Relaxed crystal structures

CuSiO3 (Pnma), relaxed in r2SCAN+U+rVV10:
{"group": "Pnma", "cell": {"a": 5.331, "b": 9.225, "c": 4.158}, "sites": [["Cu", "4a", 0, 0, 0], ["Si", "4c", 0.1775, 0.25, 0.5229], ["O", "4c", 0.4283, 0.25, 0.7533], ["O", "8d", 0.202, 0.099, 0.3283]]}

CuB2O4 (I-42d), relaxed in r2SCAN+U+rVV10:
{"group": "I-42d", "cell": {"a": 11.47, "c": 5.611}, "sites": [["Cu", "4b", 0, 0, 0.5], ["Cu", "8d", 0.0819, 0.25, 0.125], ["B", "16e", 0.1849, 0.1478, 0.6973], ["B", "8d", 0.9992, 0.25, 0.625], ["O", "16e", 0.1585, 0.07, 0.4942], ["O", "8d", 0.2474, 0.25, 0.125], ["O", "8d", 0.9163, 0.25, 0.125], ["O", "16e", 0.0736, 0.1877, 0.7983]]}

CuBeO2 (P42/mmc), relaxed in r2SCAN+U+rVV10:
{"group": "P4_2/mmc", "cell": {"a": 2.784, "c": 8.928}, "sites": [["Cu", "2a", 0, 0, 0], ["Be", "2f", 0.5, 0.5, 0.25], ["O", "4i", 0, 0.5, 0.1497]]}

Cu2SiO4 (P42/nnm), relaxed in r2SCAN+U+rVV10:
{"group": "P4_2/nnm", "origin": 1, "cell": {"a": 4.133, "c": 8.964}, "sites": [["Cu", "4d", 0, 0.5, 0.25], ["Si", "2a", 0, 0, 0], ["O", "8m", 0.225, 0.225, 0.1087]]}

CuMoO4 (Pnma), relaxed in r2SCAN+U+rVV10:
{"group": "Pnma", "cell": {"a": 9.421, "b": 6.538, "c": 5.051}, "sites": [["Cu", "4a", 0, 0, 0], ["Mo", "4c", 0.1966, 0.25, 0.4549], ["O", "4c", 0.1352, 0.25, 0.78], ["O", "4c", 0.3907, 0.25, 0.4076], ["O", "8d", 0.1277, 0.0324, 0.296]]}

CuAl2O4 (P42/mcm), relaxed in r2SCAN+U+rVV10:
{"group": "P4_2/mcm", "cell": {"a": 4.167, "c": 9.33}, "sites": [["Cu", "2a", 0, 0, 0], ["Al", "4e", 0, 0.5, 0.25], ["O", "8o", 0.2404, 0.2404, 0.1462]]}

Cu2As2O7 (Fdd2), relaxed in r2SCAN+U+rVV10:
{"group": "Fdd2", "cell": {"a": 20.348, "b": 8.061, "c": 6.364}, "sites": [["Cu", "16b", 0.1703, 0.3474, 0.75], ["As", "16b", 0.1986, 0.4005, 0.2407], ["O", "16b", 0.2404, 0.5753, 0.2682], ["O", "16b", 0.1456, 0.4155, 0.0337], ["O", "16b", 0.1612, 0.3188, 0.4497], ["O", "8a", 0.25, 0.25, 0.1363]]}
